Relaxed structures: P4/mmm TiAl(110) on Fm-3m MgO(100)

5 cells of TiAl(110) on 9 of MgO(100), with [1-1-2] along [011]; the film is strained by +0.0% and −2.2% in the plane and +1.4% along its normal. The learned potential PET-MAD placed the film on the substrate, for up to three pairs of terminations. DFT then relaxed up to 6 Å on each side of the interface, with the rest of the substrate held and the rest of the film rigid, and the same atoms of each slab alone.

The interface (30 Al, 81 Mg, 81 O and 30 Ti atoms), relaxed in r2SCAN+rVV10:
222
Lattice="8.8772 0 0 0 8.8772 0 0 0 43.2" pbc="T T F"
Mg 2.956 0 6.87
Mg 5.915 0 6.87
Mg 8.875 0 6.87
O 1.477 1.479 6.854
O 4.436 1.479 6.854
O 7.396 1.479 6.854
Mg 2.956 2.959 6.87
Mg 5.915 2.959 6.87
Mg 8.875 2.959 6.87
O 1.477 4.438 6.854
O 4.436 4.438 6.854
O 7.396 4.438 6.854
Mg 2.956 5.918 6.87
Mg 5.915 5.918 6.87
Mg 8.875 5.918 6.87
O 1.477 7.397 6.854
O 4.436 7.397 6.854
O 7.396 7.397 6.854
O 2.956 -0.001 8.976
O 5.915 -0.001 8.976
O 8.874 -0.001 8.976
Mg 1.477 1.479 8.958
Mg 4.436 1.479 8.958
Mg 7.395 1.479 8.958
O 2.956 2.958 8.976
O 5.915 2.958 8.976
O 8.874 2.958 8.976
Mg 1.477 4.439 8.958
Mg 4.436 4.439 8.958
Mg 7.395 4.439 8.958
O 2.956 5.918 8.976
O 5.915 5.918 8.976
O 8.874 5.918 8.976
Mg 1.477 7.397 8.958
Mg 4.436 7.397 8.958
Mg 7.395 7.397 8.958
Mg 2.957 0 11.052
Mg 5.916 0 11.052
Mg 8.875 0 11.052
O 1.478 1.479 11.07
O 4.437 1.479 11.07
O 7.396 1.479 11.07
Mg 2.957 2.959 11.052
Mg 5.916 2.959 11.052
Mg 8.875 2.959 11.052
O 1.478 4.438 11.07
O 4.437 4.438 11.07
O 7.396 4.438 11.07
Mg 2.957 5.918 11.052
Mg 5.916 5.918 11.052
Mg 8.875 5.918 11.052
O 1.478 7.397 11.07
O 4.437 7.397 11.07
O 7.396 7.397 11.07
O 0 0 13.152
O 2.959 0 13.152
O 5.918 0 13.152
Mg 1.48 1.48 13.152
Mg 4.439 1.48 13.152
Mg 7.398 1.48 13.152
O 0 2.959 13.152
O 2.959 2.959 13.152
O 5.918 2.959 13.152
Mg 1.48 4.439 13.152
Mg 4.439 4.439 13.152
Mg 7.398 4.439 13.152
O 0 5.918 13.152
O 2.959 5.918 13.152
O 5.918 5.918 13.152
Mg 1.48 7.398 13.152
Mg 4.439 7.398 13.152
Mg 7.398 7.398 13.152
Mg 0 0 15.245
Mg 2.959 0 15.245
Mg 5.918 0 15.245
O 1.48 1.48 15.245
O 4.439 1.48 15.245
O 7.398 1.48 15.245
Mg 0 2.959 15.245
Mg 2.959 2.959 15.245
Mg 5.918 2.959 15.245
O 1.48 4.439 15.245
O 4.439 4.439 15.245
O 7.398 4.439 15.245
Mg 0 5.918 15.245
Mg 2.959 5.918 15.245
Mg 5.918 5.918 15.245
O 1.48 7.398 15.245
O 4.439 7.398 15.245
O 7.398 7.398 15.245
O 0 0 17.337
O 2.959 0 17.337
O 5.918 0 17.337
Mg 1.48 1.48 17.337
Mg 4.439 1.48 17.337
Mg 7.398 1.48 17.337
O 0 2.959 17.337
O 2.959 2.959 17.337
O 5.918 2.959 17.337
Mg 1.48 4.439 17.337
Mg 4.439 4.439 17.337
Mg 7.398 4.439 17.337
O 0 5.918 17.337
O 2.959 5.918 17.337
O 5.918 5.918 17.337
Mg 1.48 7.398 17.337
Mg 4.439 7.398 17.337
Mg 7.398 7.398 17.337
Mg 0 0 19.428
Mg 2.959 -0.001 19.436
Mg 5.919 0.001 19.436
O 1.475 1.475 19.436
O 4.442 1.473 19.437
O 7.406 1.48 19.431
Mg 0.004 2.965 19.439
Mg 2.962 2.955 19.437
Mg 5.919 2.96 19.441
O 1.478 4.438 19.441
O 4.439 4.438 19.437
O 7.4 4.439 19.441
Mg 2.958 5.917 19.44
Mg 5.916 5.922 19.437
Mg 8.873 5.913 19.439
O 1.471 7.397 19.431
O 4.435 7.404 19.437
O 7.402 7.402 19.436
O 5.948 0.031 21.546
Mg 1.482 1.468 21.534
Mg 4.459 1.466 21.545
Mg 7.41 1.494 21.502
O 2.973 2.944 21.502
Mg 4.438 4.438 21.534
O 5.905 5.932 21.501
Mg 1.468 7.384 21.501
Mg 4.42 7.41 21.544
Mg 7.396 7.409 21.535
O 2.931 8.846 21.546
O 0.001 0 21.572
O 5.946 2.938 21.555
O 8.866 2.951 21.559
Mg 1.49 4.441 21.552
Mg 7.387 4.438 21.553
O 0.012 5.927 21.559
O 2.932 5.939 21.553
O 1.501 1.447 23.564
O 4.474 1.446 23.611
Mg 3.001 2.902 23.563
O 1.536 4.405 23.616
O 4.437 4.437 23.576
O 7.339 4.476 23.62
Mg 5.875 5.973 23.562
O 4.406 7.428 23.606
O 7.378 7.431 23.564
Mg 0.001 0.001 23.711
Mg 2.957 0.005 23.697
Mg 0.092 3.003 23.688
Mg 5.897 3.007 23.738
Mg 2.981 5.87 23.735
Mg 8.787 5.877 23.693
Mg 5.923 8.869 23.694
O 7.514 1.555 24.04
O 1.369 7.327 24.041
Ti 7.736 1.741 26.166
Ti 1.159 7.15 26.168
Al 1.814 1 26.448
Ti 4.449 0.018 26.493
Al 0.015 4.446 26.533
Al 7.083 7.899 26.452
Al 5.233 2.655 26.65
Ti 2.657 3.736 26.55
Ti 6.255 5.161 26.552
Al 3.674 6.248 26.642
Ti 0.013 0.011 28.349
Al 6.229 0.893 28.432
Al 0.864 2.664 28.395
Al 8.04 6.234 28.395
Al 2.674 8.005 28.429
Ti 3.496 1.788 28.527
Ti 7.136 3.575 28.507
Al 4.453 4.45 28.525
Ti 1.77 5.323 28.504
Ti 5.405 7.111 28.527
Ti 4.452 0.01 30.491
Al 1.766 0.883 30.458
Ti 8.018 1.783 30.478
Al 5.341 2.669 30.479
Ti 2.654 3.547 30.507
Al 0.014 4.449 30.482
Ti 6.25 5.35 30.506
Al 3.564 6.229 30.478
Ti 0.887 7.115 30.477
Al 7.138 8.015 30.457
Ti 0.015 0.01 32.474
Al 6.226 0.898 32.478
Ti 3.566 1.786 32.474
Al 0.9 2.673 32.478
Ti 7.117 3.561 32.474
Al 4.451 4.449 32.478
Ti 1.79 5.337 32.474
Al 8.002 6.224 32.478
Ti 5.341 7.112 32.474
Al 2.676 8 32.478
Ti 4.451 0.009 34.47
Al 1.788 0.898 34.508
Ti 8.002 1.784 34.47
Al 5.339 2.673 34.508
Ti 2.676 3.56 34.47
Al 0.013 4.449 34.508
Ti 6.227 5.335 34.47
Al 3.563 6.224 34.508
Ti 0.9 7.111 34.47
Al 7.114 8 34.508
Ti 0.011 0.009 36.469
Al 6.225 0.899 36.467
Ti 3.562 1.785 36.469
Al 0.898 2.674 36.467
Ti 7.113 3.56 36.469
Al 4.449 4.449 36.467
Ti 1.787 5.336 36.469
Al 8 6.225 36.467
Ti 5.337 7.111 36.469
Al 2.674 8 36.467

The strained slab of P4/mmm TiAl(110) alone (30 Al and 30 Ti atoms), relaxed in r2SCAN+rVV10:
60
Lattice="8.8772 0 0 0 8.8772 0 0 0 23.04" pbc="T T F"
Al 1.799 0.895 6.528
Al 5.35 2.671 6.528
Al 0.024 4.446 6.527
Al 3.574 6.221 6.527
Al 7.125 7.997 6.528
Ti 4.462 0.008 6.552
Ti 8.013 1.783 6.552
Ti 2.687 3.558 6.552
Ti 6.237 5.334 6.552
Ti 0.911 7.11 6.552
Ti 0.025 0.007 8.54
Al 6.238 0.894 8.48
Ti 3.575 1.782 8.54
Al 0.912 2.67 8.48
Ti 7.126 3.558 8.54
Al 4.463 4.445 8.48
Ti 1.8 5.333 8.54
Al 8.013 6.221 8.48
Ti 5.35 7.108 8.54
Al 2.687 7.996 8.48
Ti 4.464 0.006 10.533
Al 1.8 0.893 10.516
Ti 8.014 1.781 10.533
Al 5.351 2.669 10.516
Ti 2.688 3.557 10.533
Al 0.025 4.444 10.516
Ti 6.239 5.332 10.533
Al 3.576 6.22 10.516
Ti 0.912 7.108 10.533
Al 7.127 7.995 10.516
Ti 0.026 0.005 12.509
Al 6.238 0.893 12.513
Ti 3.577 1.781 12.509
Al 0.912 2.668 12.513
Ti 7.128 3.556 12.509
Al 4.463 4.444 12.513
Ti 1.802 5.332 12.509
Al 8.014 6.219 12.513
Ti 5.353 7.107 12.509
Al 2.687 7.994 12.513
Ti 4.463 0.004 14.505
Al 1.8 0.893 14.543
Ti 8.014 1.779 14.505
Al 5.35 2.668 14.543
Ti 2.687 3.555 14.505
Al 0.024 4.444 14.543
Ti 6.238 5.33 14.505
Al 3.575 6.219 14.543
Ti 0.912 7.106 14.505
Al 7.126 7.994 14.543
Ti 0.023 0.004 16.504
Al 6.236 0.893 16.502
Ti 3.574 1.78 16.504
Al 0.91 2.669 16.502
Ti 7.124 3.555 16.504
Al 4.461 4.444 16.502
Ti 1.798 5.331 16.504
Al 8.012 6.22 16.502
Ti 5.349 7.106 16.504
Al 2.685 7.995 16.502
